Relaxed structures from a DFT study of these cases:
- an O vacancy with added H near the interface of HfO2 on Si(001)
- an O vacancy near the interface of HfO2 on Si(001)

They can include metastable forms and reference structures, such as a clean host or a free molecule. Learned potentials proposed many of the starting structures, and made any amorphous part.

A periodic cell (H5Hf39O90Si104, charge -1), relaxed in r2SCAN:
238
Lattice="10.8885 0 0 0 10.8885 0 -0.3885 -0.5417 31.6355" pbc="T T T"
O 6.471 9.544 0.01
O 1.345 9.364 0.173
O 1.146 4.123 0.311
Si 7.648 8.387 0.4
Si 0.163 10.485 0.403
Si 2.377 3.065 0.543
Si 5.359 10.699 0.452
Si 10.845 5.193 0.646
Si 7.448 3.199 0.721
Si 5.842 5.018 0.693
Si 2.397 8.224 0.697
Si 1.223 1.315 1.695
Si 9.33 9.488 1.703
Si 6.536 1.357 1.834
Si 9.284 4.042 1.938
Si 3.974 4.126 1.886
Si 6.705 6.803 1.919
Si 3.922 9.505 1.902
Si 1.129 6.753 1.96
Si 8.012 -0.001 3.107
Si 10.715 2.615 3.148
Si 2.541 0.021 3.188
Si 5.282 8.131 3.24
Si 10.628 8.161 3.204
Si 5.211 2.683 3.262
Si 2.587 5.45 3.253
Si 8.046 5.48 3.317
Si 9.347 1.317 4.545
Si 1.19 4.029 4.522
Si 1.151 9.529 4.529
Si 6.665 9.533 4.526
Si 3.873 1.337 4.617
Si 6.616 4.071 4.578
Si 3.903 6.81 4.621
Si 9.383 6.818 4.661
Si 5.287 -0.024 5.912
Si 10.691 -0.026 5.926
Si 2.521 2.709 5.947
Si 7.995 2.698 5.909
Si 10.759 5.41 5.926
Si 2.514 8.175 5.923
Si 7.984 8.184 5.945
Si 5.259 5.425 5.954
Si 1.158 1.345 7.284
Si 6.633 1.341 7.29
Si 3.892 4.065 7.314
Si 9.363 4.064 7.262
Si 1.198 6.783 7.309
Si 6.626 6.809 7.285
Si 3.906 9.516 7.267
Si 9.344 9.517 7.319
Si 2.544 -0.009 8.613
Si 10.705 2.714 8.643
Si 8.007 5.442 8.607
Si 5.248 8.15 8.639
Si 7.98 -0.014 8.677
Si 5.267 2.698 8.657
Si 2.549 5.43 8.688
Si 10.703 8.14 8.661
Si 3.877 1.333 10.006
Si 9.355 1.365 10.009
Si 1.169 4.056 10.034
Si 6.651 4.097 9.968
Si 3.927 6.791 10.034
Si 9.343 6.768 10.021
Si 1.205 9.516 9.981
Si 6.591 9.503 10.021
Si -0.14 0.005 11.331
Si 8.007 2.763 11.338
Si 5.215 -0.024 11.38
Si 2.533 2.687 11.392
Si 5.298 5.412 11.371
Si 10.708 5.422 11.402
Si 7.935 8.101 11.36
Si 2.553 8.167 11.358
Si 6.573 1.442 12.621
Si 9.344 9.511 12.583
Si 3.93 4.046 12.717
Si 1.228 6.79 12.716
Si 1.183 1.333 12.789
Si 9.349 4.071 12.789
Si 6.611 6.742 12.805
Si 3.869 9.497 12.787
Si 7.977 0.06 13.808
Si 10.678 8.166 13.956
Si 5.262 2.708 14.128
Si 2.636 5.434 14.076
Si 5.207 8.099 14.14
Si 2.528 -0.022 14.192
Si -0.142 2.734 14.159
Si 7.981 5.381 14.201
Si 6.669 9.61 15.15
Si 9.232 1.329 15.305
Si 9.45 6.783 15.401
Si 1.104 9.433 15.438
Si 1.3 4.109 15.483
Si 3.954 1.312 15.553
Si 6.581 4.037 15.606
Si 3.906 6.736 15.63
Si 8.089 8.351 16.434
Si 10.302 10.603 16.573
Si 0.323 5.876 16.691
Si 1.97 7.627 16.658
Si 5.538 -0.004 16.754
Si 7.672 2.307 16.785
Si 2.885 2.971 16.857
Si 5.117 5.214 17.099
O 9.157 9.486 17.194
O 6.622 1.126 17.311
O 6.933 7.645 17.291
O 4.002 4.023 17.543
O 10.555 0.42 18.034
H 8.373 2.848 17.973
O 4.995 9.898 17.955
H 2.16 8.037 18.067
O 2.28 2.322 18.217
O -0.042 5.41 18.189
O 5.693 5.77 18.524
Hf 5.96 8.025 19.023
Hf 9.205 10.235 19.34
O 7.724 8.955 19.357
Hf 0.983 1.411 19.461
O 1.668 10.31 19.55
O 3.906 7.933 19.572
O 10.551 2.852 19.76
O 8.547 6.151 19.797
Hf 3.675 10.045 19.757
O 8.04 0.902 19.872
O 4.319 1.104 19.85
Hf 10.081 4.868 19.934
O 5.95 3.044 20.012
Hf 3.901 3.204 20.188
O 10.126 8.751 20.305
O 2.476 4.62 20.425
Hf 6.811 4.974 20.437
O 8.473 3.782 20.6
O 5.524 9.773 20.605
O 6.503 7.147 20.738
O 10.477 0.399 20.796
Hf 6.202 0.983 20.765
O 2.083 2.055 21.006
O 4.809 5.082 21.055
Hf 3.341 6.649 21.129
Hf 8.389 7.844 21.155
Hf 9.181 2.03 21.358
O 0.33 5.311 21.489
Hf 0.887 9.616 21.496
O 1.539 7.677 21.564
O 2.964 10.149 21.667
O 7.736 9.82 21.825
O 7.307 1.972 22.179
O 4.04 2.902 22.2
Hf 1.612 3.851 22.228
O 4.423 7.705 22.328
O 9.151 6.342 22.387
O 6.908 4.917 22.485
O 5.27 0.472 22.628
O 10.568 2.875 22.558
Hf 5.744 9.128 22.716
Hf 3.23 0.947 22.905
O 3 5.465 22.885
O 10.245 8.731 22.851
Hf 0.171 6.779 22.976
Hf 5.006 4.519 23.2
O 7.444 7.938 23.232
O 1.073 -0.214 23.294
O 9.175 0.763 23.399
O 1.9 2.324 23.58
Hf 8.664 9.709 23.705
O 0.849 5.051 24.038
Hf 7.861 5.99 24.007
Hf 6.916 1.439 24.13
Hf 0.151 1.499 24.084
O 1.639 7.752 24.333
O 6.759 10.312 24.319
O 5.92 3.144 24.378
O 3.341 -0.329 24.541
H 3.874 1.915 24.497
O 5.786 5.948 24.51
O 5.055 8.568 24.749
O 9.943 6.653 24.823
Hf 2.601 6.012 24.928
O 3.705 4.332 24.992
O 8.543 4.397 25.226
Hf 1.669 9.577 25.291
O 0.284 2.865 25.552
O 8.887 9.596 25.705
O 0.737 0.409 25.785
O 5.563 1.151 25.828
O 8.157 1.508 25.789
Hf 10.514 4.791 25.762
O 7.682 7.022 25.84
Hf 4.822 10.21 25.934
Hf 4.372 2.833 26.06
Hf 5.701 7.207 26.085
O 1.426 5.645 26.537
O 3.671 6.829 26.469
Hf 9.43 7.759 26.569
O 0.373 8.699 26.743
O 3.068 9.463 26.824
Hf 7.801 3.243 26.894
O 5.875 3.977 26.927
O 6.262 9.137 27.059
Hf 8.039 -0.15 27.331
O 2.636 2.631 27.295
Hf 0.505 1.803 27.357
O 9.806 3.368 27.375
O 9.928 5.978 27.51
O 9.862 0.467 27.875
O 4.498 0.303 27.989
O 7.194 1.658 28.101
Hf 2.372 6.641 28.113
O 6.134 6.665 28.091
O 8.937 8.873 28.219
O 1.459 0.192 28.561
O 7.834 4.312 28.726
O 3.713 5.253 28.666
Hf -0.042 9.692 28.701
Hf 3.144 9.905 28.839
Hf 5.848 4.807 28.878
Hf 10.17 4.609 29.008
O 1.657 8.424 29.02
O 4.806 2.919 29.136
O 0.616 2.956 29.058
Hf 2.618 3.549 29.113
O 1.256 5.336 29.182
Hf 6.378 8.412 29.156
O 6.966 10.363 29.203
Hf 5.677 1.118 29.306
O 4.398 8.397 29.254
O 7.527 7.379 30.516
O 10.215 10.241 30.525
O 4.428 -0.07 30.672
O 2.712 2.378 30.749
O 5.424 5.031 30.816
H 7.35 2.303 30.905
O 9.777 5.105 30.896
H 2.673 7.004 31.187

A periodic cell (H5Hf39O90Si104, charge -1), relaxed in r2SCAN:
238
Lattice="10.8885 0 0 0 10.8885 0 -0.3885 -0.5417 31.6355" pbc="T T T"
O 1.413 9.401 0.136
O 6.608 9.689 0.063
O 1.251 4.195 0.307
Si 7.697 8.443 0.379
Si 0.209 10.494 0.381
Si 2.453 3.099 0.539
Si 5.54 10.856 0.562
Si 5.902 4.983 0.699
Si 0.042 5.241 0.676
Si 2.485 8.286 0.676
Si 7.541 3.209 0.779
Si 1.274 1.341 1.668
Si 9.405 9.489 1.71
Si 4.048 4.116 1.918
Si 6.746 6.826 1.869
Si 4.013 9.578 1.873
Si 6.682 1.413 1.994
Si 9.374 4.076 1.962
Si 1.231 6.802 1.966
Si 2.598 0.049 3.174
Si 8.127 -0.007 3.173
Si 10.784 2.629 3.159
Si 5.335 8.158 3.216
Si 10.702 8.175 3.216
Si 5.276 2.711 3.336
Si 2.658 5.465 3.261
Si 8.091 5.516 3.302
Si 1.251 4.045 4.53
Si 6.721 9.532 4.537
Si 1.214 9.556 4.534
Si 3.915 1.345 4.638
Si 9.438 1.331 4.585
Si 6.679 4.115 4.607
Si 3.97 6.835 4.621
Si 9.432 6.835 4.662
Si 5.331 -0.026 5.92
Si 8.049 2.71 5.92
Si 10.799 5.415 5.928
Si 2.565 8.185 5.924
Si 10.763 -0.017 5.958
Si 2.567 2.72 5.965
Si 5.311 5.454 5.976
Si 8.031 8.188 5.96
Si 6.673 1.348 7.293
Si 1.211 1.357 7.314
Si 3.937 4.079 7.324
Si 9.409 4.071 7.277
Si 1.237 6.792 7.308
Si 6.673 6.823 7.312
Si 3.949 9.519 7.28
Si 9.388 9.525 7.33
Si 2.585 -0.011 8.631
Si 8.043 5.438 8.624
Si 8.011 -0.013 8.685
Si 5.301 2.697 8.664
Si 10.738 2.715 8.662
Si 2.579 5.433 8.695
Si 10.736 8.137 8.669
Si 5.281 8.153 8.659
Si 3.909 1.333 10.02
Si 9.379 1.364 10.021
Si 1.198 4.059 10.049
Si 6.679 4.093 9.979
Si 3.951 6.791 10.045
Si 9.374 6.766 10.034
Si 1.232 9.514 9.99
Si 6.619 9.506 10.037
Si -0.122 -0.006 11.339
Si 5.232 -0.031 11.396
Si 2.552 2.679 11.404
Si 8.023 2.753 11.351
Si 5.314 5.401 11.379
Si 10.728 5.414 11.42
Si 7.953 8.09 11.371
Si 2.565 8.156 11.371
Si 6.583 1.434 12.634
Si 9.361 9.498 12.592
Si 3.941 4.041 12.728
Si 1.24 6.781 12.735
Si 1.192 1.323 12.798
Si 9.361 4.059 12.802
Si 6.623 6.727 12.814
Si 3.875 9.485 12.798
Si 7.981 0.04 13.807
Si 10.678 8.146 13.975
Si 5.263 2.696 14.137
Si 2.641 5.417 14.095
Si 5.202 8.072 14.145
Si 2.523 -0.04 14.202
Si -0.139 2.717 14.172
Si 7.984 5.359 14.216
Si 6.665 9.585 15.137
Si 9.223 1.31 15.305
Si 9.445 6.76 15.421
Si 1.294 4.095 15.502
Si 1.097 9.414 15.457
Si 3.943 1.303 15.554
Si 6.578 4.013 15.624
Si 3.907 6.713 15.654
Si 8.053 8.311 16.438
Si 10.269 10.572 16.569
Si 5.518 -0.034 16.725
Si 0.311 5.851 16.725
Si 1.961 7.603 16.671
Si 7.657 2.269 16.795
Si 2.871 2.95 16.876
Si 5.115 5.18 17.125
O 9.119 9.458 17.189
O 6.607 1.08 17.315
O 6.886 7.601 17.279
O 3.995 3.99 17.573
O 4.933 9.849 17.892
O 10.482 0.407 18.027
H 8.352 2.806 17.989
H 2.147 8.025 18.075
O 2.258 2.311 18.242
O -0.056 5.374 18.221
O 5.688 5.717 18.561
Hf 5.933 7.94 19.043
O 7.695 8.875 19.338
Hf 9.141 10.196 19.324
Hf 0.932 1.356 19.43
O 1.622 10.267 19.441
O 3.865 7.839 19.568
Hf 3.629 9.969 19.637
O 4.261 1.043 19.842
O 10.492 2.789 19.758
O 8.502 6.078 19.809
O 8.008 0.88 19.872
O 5.921 2.99 20.028
Hf 10.046 4.801 19.956
Hf 3.874 3.152 20.178
O 10.097 8.683 20.229
O 2.431 4.539 20.465
Hf 6.779 4.909 20.512
O 5.476 9.682 20.51
O 8.447 3.732 20.696
O 10.434 0.324 20.772
Hf 6.159 0.927 20.757
O 6.477 7.089 20.785
O 2.018 1.948 21.02
O 4.769 5.02 21.086
Hf 3.311 6.584 21.149
Hf 8.376 7.798 21.148
Hf 9.149 1.955 21.386
Hf 0.803 9.516 21.425
O 0.285 5.227 21.519
O 2.847 10.032 21.541
O 1.479 7.58 21.556
O 7.714 9.793 21.754
O 7.253 1.886 22.213
O 3.987 2.817 22.183
Hf 1.601 3.76 22.26
O 4.346 7.688 22.331
O 9.063 6.272 22.396
O 5.117 0.334 22.476
O 10.609 2.79 22.547
O 6.826 4.787 22.583
Hf 3.143 0.802 22.683
Hf 5.68 9.104 22.669
O 10.152 8.658 22.764
O 3.01 5.351 22.945
Hf 0.108 6.71 22.981
O 7.399 7.954 23.243
O 0.981 -0.307 23.252
Hf 4.935 4.393 23.295
O 9.179 0.769 23.39
O 1.986 2.214 23.636
Hf 8.619 9.706 23.643
O 0.812 5.012 24.041
Hf 7.765 5.988 24.026
Hf 0.17 1.475 24.121
O 6.735 10.466 24.183
O 3.298 -0.405 24.326
Hf 7.093 1.519 24.252
O 1.585 7.677 24.317
O 5.643 2.881 24.443
O 5.653 5.952 24.509
O 5.062 8.692 24.698
O 9.865 6.657 24.81
Hf 2.583 5.934 24.943
O 3.646 4.213 25.189
O 8.482 4.405 25.198
Hf 1.625 9.564 25.175
O 0.239 2.882 25.538
H 3.725 1.262 25.646
O 8.774 9.643 25.642
O 0.768 0.416 25.789
O 8.392 1.664 25.813
Hf 10.459 4.816 25.758
O 7.581 7.027 25.846
Hf 4.771 10.43 25.828
O 6.038 1.08 26.142
Hf 5.606 7.326 26.053
Hf 4.4 2.833 26.409
O 3.589 6.886 26.444
O 1.368 5.62 26.531
Hf 9.34 7.812 26.538
O 0.287 8.74 26.665
O 3.051 9.537 26.697
O 5.979 4.15 26.878
Hf 7.831 3.333 26.987
O 6.136 9.225 27.011
Hf 7.896 0.001 27.233
Hf 0.462 1.86 27.367
O 2.471 2.723 27.369
O 9.83 3.494 27.377
O 9.887 6.069 27.506
O 9.794 0.503 27.834
O 4.404 0.431 27.999
Hf 2.251 6.659 28.07
O 5.989 6.8 28.093
O 7.302 1.841 28.243
O 8.82 8.924 28.175
O 1.378 0.24 28.554
Hf -0.16 9.751 28.638
Hf 3.044 9.947 28.643
O 4.721 3 28.718
O 3.636 5.352 28.698
O 7.84 4.492 28.761
Hf 5.805 4.933 28.821
O 1.609 8.451 28.904
Hf 10.085 4.71 29.042
O 6.895 -0.385 29.09
O 0.508 3.005 29.124
Hf 2.485 3.646 29.149
Hf 6.362 8.546 29.121
O 1.17 5.402 29.204
Hf 5.639 1.228 29.294
O 4.421 8.706 29.396
O 7.478 7.442 30.475
O 10.2 10.212 30.512
O 2.787 2.451 30.728
O 5.408 4.83 30.771
O 4.735 0.302 30.886
H 7.391 2.27 30.967
O 9.802 5.168 30.962
H 2.74 7.047 31.165

A periodic cell (H5Hf39O90Si104, charge -1), relaxed in r2SCAN:
238
Lattice="10.8885 0 0 0 10.8885 0 -0.3885 -0.5417 31.6355" pbc="T T T"
O 1.307 9.356 0.168
O 1.19 4.154 0.295
Si 7.635 8.391 0.377
Si 0.148 10.501 0.394
Si 5.352 10.717 0.418
Si 2.411 3.084 0.539
Si 7.453 3.18 0.732
Si 5.836 4.976 0.713
Si 10.871 5.2 0.665
Si 2.377 8.23 0.681
Si 1.237 1.323 1.675
Si 9.322 9.488 1.689
Si 6.531 1.342 1.836
Si 9.302 4.03 1.928
Si 3.98 4.115 1.925
Si 6.698 6.798 1.889
Si 3.92 9.507 1.87
Si 1.142 6.756 1.977
Si 8.008 -0.014 3.104
Si 10.728 2.607 3.143
Si 2.547 0.02 3.171
Si 5.279 8.128 3.216
Si 10.623 8.162 3.198
Si 5.218 2.664 3.278
Si 2.592 5.449 3.271
Si 8.049 5.476 3.293
Si 9.353 1.307 4.535
Si 1.192 4.021 4.525
Si 1.154 9.529 4.517
Si 6.662 9.519 4.519
Si 3.874 1.319 4.62
Si 6.627 4.067 4.571
Si 3.914 6.812 4.62
Si 9.381 6.81 4.65
Si 5.289 -0.039 5.912
Si 10.696 -0.032 5.92
Si 2.525 2.698 5.947
Si 8.004 2.692 5.902
Si 5.268 5.42 5.948
Si 10.758 5.404 5.922
Si 2.517 8.174 5.916
Si 7.984 8.173 5.938
Si 1.161 1.335 7.283
Si 6.639 1.333 7.282
Si 3.9 4.058 7.307
Si 9.368 4.055 7.261
Si 1.202 6.777 7.301
Si 6.632 6.799 7.284
Si 3.909 9.506 7.268
Si 9.348 9.507 7.31
Si 2.548 -0.019 8.613
Si 10.71 2.705 8.641
Si 8.012 5.431 8.606
Si 5.252 8.139 8.637
Si 7.987 -0.024 8.669
Si 5.274 2.689 8.651
Si 2.555 5.422 8.681
Si 10.708 8.132 8.655
Si 3.884 1.325 10.002
Si 9.361 1.354 10.006
Si 1.177 4.047 10.029
Si 6.657 4.085 9.967
Si 3.933 6.779 10.031
Si 9.351 6.758 10.017
Si 1.21 9.505 9.98
Si 6.598 9.493 10.015
Si -0.134 -0.006 11.33
Si 8.014 2.752 11.337
Si 5.223 -0.033 11.373
Si 2.54 2.679 11.389
Si 5.304 5.399 11.37
Si 10.717 5.411 11.398
Si 7.942 8.091 11.355
Si 2.559 8.153 11.357
Si 6.58 1.429 12.619
Si 9.351 9.497 12.581
Si 3.936 4.035 12.717
Si 1.236 6.773 12.716
Si 1.189 1.325 12.786
Si 9.359 4.06 12.786
Si 6.621 6.729 12.801
Si 3.879 9.486 12.78
Si 7.983 0.046 13.805
Si 10.685 8.149 13.952
Si 5.272 2.697 14.125
Si 2.642 5.417 14.083
Si 5.215 8.086 14.134
Si 2.54 -0.031 14.182
Si -0.134 2.726 14.16
Si 7.992 5.369 14.201
Si 6.679 9.592 15.147
Si 9.236 1.32 15.299
Si 9.464 6.766 15.405
Si 1.118 9.419 15.422
Si 3.962 1.302 15.546
Si 1.307 4.092 15.498
Si 6.591 4.025 15.606
Si 3.919 6.724 15.628
Si 8.104 8.337 16.434
Si 10.326 10.598 16.553
Si 5.543 -0.019 16.743
Si 0.338 5.865 16.707
Si 1.983 7.619 16.651
Si 7.677 2.292 16.787
Si 2.901 2.953 16.867
Si 5.129 5.204 17.101
O 9.179 9.478 17.182
O 6.628 1.107 17.31
O 6.966 7.643 17.318
O 4.012 4.017 17.525
O 4.988 9.885 17.942
O 10.59 0.416 18.01
H 8.378 2.833 17.976
H 2.174 8.045 18.055
O 2.321 2.288 18.232
O -0.014 5.415 18.212
O 5.706 5.757 18.526
Hf 5.966 7.987 19.046
Hf 9.233 10.217 19.301
O 7.718 8.975 19.39
Hf 1.004 1.397 19.463
O 1.672 10.286 19.527
O 3.901 7.875 19.579
O 10.579 2.837 19.747
Hf 3.673 9.99 19.704
O 8.581 6.143 19.836
O 8.087 0.886 19.851
O 4.352 1.05 19.908
O 5.99 3.018 20.017
Hf 10.12 4.857 19.965
Hf 3.974 3.154 20.263
O 10.116 8.733 20.297
O 2.506 4.543 20.485
Hf 6.841 4.945 20.468
O 8.518 3.769 20.646
O 5.493 9.696 20.6
O 6.524 7.116 20.738
O 10.487 0.371 20.768
Hf 6.258 0.849 20.768
O 2.106 1.965 21.061
O 4.828 5.049 21.087
Hf 3.332 6.599 21.165
Hf 8.392 7.839 21.172
Hf 9.206 1.999 21.361
O 0.37 5.295 21.508
O 1.533 7.656 21.549
Hf 0.867 9.582 21.471
O 2.964 10.076 21.626
O 7.61 9.912 21.878
O 7.311 1.924 22.151
O 4.08 2.857 22.268
Hf 1.652 3.817 22.282
O 4.439 7.651 22.324
O 9.167 6.366 22.405
O -0.22 2.808 22.512
O 6.944 4.954 22.49
O 5.246 0.445 22.629
Hf 3.196 0.861 22.772
O 10.192 8.763 22.841
Hf 5.702 9.102 22.758
O 3.009 5.422 22.97
Hf 0.196 6.79 23
O 1.1 -0.249 23.242
O 7.433 7.968 23.231
Hf 5.05 4.541 23.252
O 9.199 0.763 23.391
O 2.029 2.279 23.684
Hf 8.618 9.737 23.722
O 0.767 5.048 24.014
Hf 7.902 6.005 24.045
Hf 0.193 1.47 24.07
Hf 6.82 1.481 24.077
O 1.651 7.724 24.309
O 6.096 3.255 24.363
O 6.657 10.344 24.441
O 3.322 -0.265 24.496
O 5.821 5.982 24.513
O 4.978 8.566 24.75
O 9.937 6.696 24.837
O 3.792 4.214 25.058
Hf 2.519 5.837 25.069
O 8.61 4.44 25.239
Hf 1.672 9.542 25.26
O 0.066 2.802 25.502
O 5.141 1.341 25.554
O 8.842 9.62 25.703
O 0.82 0.441 25.764
O 8.003 1.506 25.766
Hf -0.269 4.853 25.836
O 7.683 7.084 25.853
Hf 4.82 10.261 25.87
H 1.662 4.373 26.022
Hf 5.689 7.226 26.084
Hf 4.408 2.965 26.422
O 3.726 6.68 26.492
O 1.189 6.398 26.583
Hf 9.47 7.765 26.579
O 0.293 8.917 26.73
Hf 7.851 3.289 26.828
O 3.084 9.417 26.782
O 5.977 4.151 26.894
O 6.226 9.182 27.059
Hf 8.032 -0.149 27.307
Hf 0.489 1.837 27.318
O 2.548 2.629 27.346
O 9.815 3.408 27.392
O 9.798 5.986 27.57
O 9.835 0.524 27.848
O 4.514 0.319 27.91
O 7.12 1.683 28.014
Hf 2.38 6.745 28.135
O 6.142 6.708 28.111
O 8.912 8.915 28.219
O 1.46 0.236 28.548
O 3.69 5.246 28.668
Hf -0.064 9.759 28.682
O 4.76 2.928 28.777
O 7.829 4.28 28.773
Hf 3.126 9.945 28.774
Hf 5.866 4.862 28.868
Hf 10.096 4.63 29.042
O 1.629 8.5 29.017
O 0.555 2.966 29.098
Hf 2.518 3.608 29.132
O 1.218 5.362 29.099
Hf 6.352 8.46 29.149
O 6.94 -0.469 29.198
O 4.361 8.417 29.229
Hf 5.663 1.149 29.256
O 7.488 7.37 30.492
O 10.197 10.293 30.529
O 4.429 -0.036 30.639
O 2.796 2.45 30.756
O 5.374 4.872 30.8
H 7.294 2.296 30.897
O 9.785 5.155 30.942
H 2.632 7.002 31.161
O 6.076 9.018 31.606

A periodic cell (H5Hf39O90Si104, charge -1), relaxed in r2SCAN:
238
Lattice="10.8885 0 0 0 10.8885 0 -0.3885 -0.5417 31.6355" pbc="T T T"
O 1.412 9.38 0.148
O 6.594 9.646 0.068
O 1.23 4.173 0.305
Si 7.691 8.412 0.405
Si 0.207 10.472 0.385
Si 5.504 10.804 0.546
Si 2.428 3.076 0.565
Si 5.874 4.977 0.73
Si 0.012 5.214 0.659
Si 2.476 8.255 0.682
Si 7.51 3.196 0.771
Si 1.258 1.32 1.684
Si 9.396 9.479 1.716
Si 4.024 4.103 1.935
Si 6.736 6.81 1.899
Si 3.998 9.547 1.887
Si 6.648 1.388 1.965
Si 9.351 4.055 1.957
Si 1.203 6.779 1.955
Si 2.593 0.034 3.182
Si 8.108 -0.01 3.163
Si 10.769 2.619 3.162
Si 5.328 8.147 3.235
Si 10.695 8.164 3.216
Si 5.268 2.694 3.332
Si 2.636 5.46 3.266
Si 8.088 5.498 3.313
Si 1.238 4.038 4.534
Si 1.207 9.544 4.536
Si 6.716 9.53 4.542
Si 3.91 1.336 4.641
Si 9.421 1.323 4.582
Si 6.671 4.101 4.608
Si 3.956 6.825 4.626
Si 9.429 6.827 4.664
Si 5.33 -0.026 5.925
Si 8.045 2.708 5.924
Si 10.798 5.415 5.934
Si 2.562 8.184 5.929
Si 10.756 -0.02 5.953
Si 2.563 2.718 5.964
Si 5.306 5.448 5.974
Si 8.031 8.187 5.96
Si 1.207 1.356 7.309
Si 6.673 1.35 7.297
Si 3.935 4.079 7.324
Si 9.406 4.072 7.279
Si 1.237 6.793 7.312
Si 6.671 6.822 7.306
Si 3.948 9.521 7.282
Si 9.389 9.526 7.329
Si 2.588 -0.004 8.63
Si 8.046 5.447 8.622
Si 8.019 -0.006 8.683
Si 5.305 2.706 8.665
Si 10.743 2.721 8.659
Si 2.586 5.439 8.695
Si 10.742 8.146 8.669
Si 5.287 8.159 8.656
Si 3.914 1.344 10.016
Si 9.387 1.373 10.02
Si 1.205 4.068 10.043
Si 6.684 4.105 9.979
Si 3.959 6.8 10.044
Si 9.38 6.777 10.03
Si 1.238 9.523 9.992
Si 6.627 9.515 10.03
Si -0.111 0.01 11.341
Si 8.037 2.77 11.348
Si 5.248 -0.014 11.386
Si 2.564 2.696 11.399
Si 5.328 5.419 11.38
Si 10.741 5.43 11.411
Si 7.965 8.108 11.366
Si 2.58 8.171 11.37
Si 6.598 1.451 12.628
Si 9.37 9.515 12.591
Si 3.955 4.058 12.724
Si 1.255 6.793 12.73
Si 1.207 1.344 12.793
Si 9.377 4.082 12.795
Si 6.64 6.751 12.811
Si 3.896 9.507 12.788
Si 7.995 0.064 13.81
Si 10.696 8.165 13.965
Si 5.285 2.721 14.129
Si 2.659 5.435 14.094
Si 5.226 8.105 14.141
Si 2.552 -0.012 14.188
Si -0.119 2.746 14.164
Si 8.007 5.389 14.21
Si 6.68 9.619 15.151
Si 9.245 1.344 15.298
Si 9.469 6.787 15.422
Si 1.128 9.44 15.428
Si 3.965 1.334 15.548
Si 1.314 4.113 15.504
Si 6.601 4.046 15.609
Si 3.93 6.747 15.638
Si 8.096 8.359 16.434
Si 10.331 -0.265 16.546
Si 5.539 0.017 16.74
Si 0.346 5.881 16.717
Si 1.987 7.637 16.655
Si 7.686 2.315 16.788
Si 2.903 2.978 16.879
Si 5.138 5.222 17.102
O 9.175 9.507 17.17
O 6.63 1.134 17.314
O 6.95 7.674 17.318
O 4.016 4.044 17.531
O 4.961 9.945 17.946
O 10.583 0.449 18.001
H 8.387 2.856 17.976
H 2.162 8.065 18.058
O 0.016 5.412 18.221
O 2.337 2.318 18.256
O 5.723 5.766 18.53
Hf 5.96 8.006 19.055
Hf 9.222 10.244 19.271
O 7.709 9 19.382
Hf 1.007 1.405 19.469
O 3.889 7.892 19.539
O 1.654 10.296 19.497
Hf 3.645 9.99 19.689
O 8.085 0.909 19.832
O 10.555 2.824 19.763
O 8.595 6.157 19.808
O 4.291 1.052 20.007
O 5.946 3.01 20.018
Hf 10.129 4.852 19.968
O 10.131 8.731 20.192
Hf 3.909 3.2 20.268
Hf 6.829 4.957 20.442
O 2.489 4.596 20.481
O 8.503 3.784 20.633
O 5.468 9.712 20.587
Hf 6.256 0.886 20.734
O 6.532 7.128 20.736
O 10.476 0.366 20.78
O 2.092 1.99 21.049
O 4.822 5.049 21.07
Hf 3.292 6.583 21.11
Hf 8.428 7.842 21.139
Hf 9.21 2.021 21.354
Hf 0.793 9.543 21.448
O 0.35 5.253 21.53
O 1.486 7.64 21.544
O 2.861 10.08 21.625
O 7.597 9.897 21.863
O 7.31 1.948 22.111
O 4.407 7.696 22.245
O 3.979 2.913 22.312
Hf 1.654 3.772 22.45
O 9.09 6.294 22.376
O 6.902 4.96 22.472
O 5.299 0.471 22.621
O -0.257 2.759 22.595
Hf 3.272 0.854 22.667
O 10.023 8.65 22.669
Hf 5.694 9.078 22.709
O 3.047 5.526 22.911
Hf 0.109 6.754 22.96
Hf 5.058 4.521 23.25
O 7.395 7.959 23.237
O 9.104 0.752 23.41
O 0.826 10.36 23.383
O 1.941 1.952 23.621
Hf 8.586 9.704 23.702
Hf 6.853 1.472 24.036
O 0.591 5.068 24
Hf 7.813 6.026 24.016
Hf 0.128 1.347 24.114
H 2.28 3.905 24.173
O 6.159 3.251 24.297
O 3.283 -0.329 24.397
O 1.569 7.606 24.355
O 6.652 10.339 24.446
O 5.74 6.011 24.482
O 4.964 8.562 24.708
O 9.824 6.704 24.82
Hf 2.507 5.721 24.886
O 3.935 4.261 25.238
O 8.475 4.423 25.223
Hf 1.627 9.483 25.185
O 5.115 1.367 25.515
O 0.186 2.807 25.504
Hf 10.416 4.761 25.745
O 8.855 9.608 25.69
O 0.763 0.356 25.834
O 8.003 1.49 25.776
Hf 4.809 10.28 25.785
O 7.566 7.038 25.885
Hf 5.567 7.227 26.078
O 3.551 6.74 26.421
Hf 4.364 2.908 26.536
O 1.332 5.446 26.543
Hf 9.345 7.744 26.56
O 0.318 8.658 26.72
O 3.095 9.417 26.698
Hf 7.761 3.266 26.843
O 5.937 4.148 26.936
O 6.172 9.207 27.033
Hf 7.986 -0.124 27.285
Hf 0.455 1.806 27.341
O 9.743 3.361 27.349
O 2.452 2.675 27.371
O 9.852 5.979 27.51
O 4.437 0.386 27.899
O 9.806 0.465 27.864
O 7.073 1.708 28.013
Hf 2.222 6.57 28.02
O 5.994 6.751 28.134
O 8.85 8.886 28.213
O 1.415 0.178 28.55
Hf 3.081 9.871 28.626
O 3.603 5.277 28.688
Hf -0.095 9.683 28.655
O 4.697 2.959 28.797
O 7.807 4.342 28.76
Hf 5.823 4.892 28.88
O 1.653 8.389 28.922
Hf 10.028 4.601 29.02
O 0.47 2.937 29.109
O 6.939 -0.425 29.16
Hf 2.43 3.607 29.185
O 1.133 5.333 29.203
Hf 6.4 8.505 29.152
Hf 5.599 1.15 29.277
O 4.466 8.679 29.409
O 7.494 7.394 30.508
O 10.219 10.183 30.509
O 2.756 2.416 30.753
O 5.373 4.863 30.813
O 4.662 0.212 30.855
H 7.343 2.274 30.947
O 9.766 5.102 30.934
H 2.738 7.022 31.171
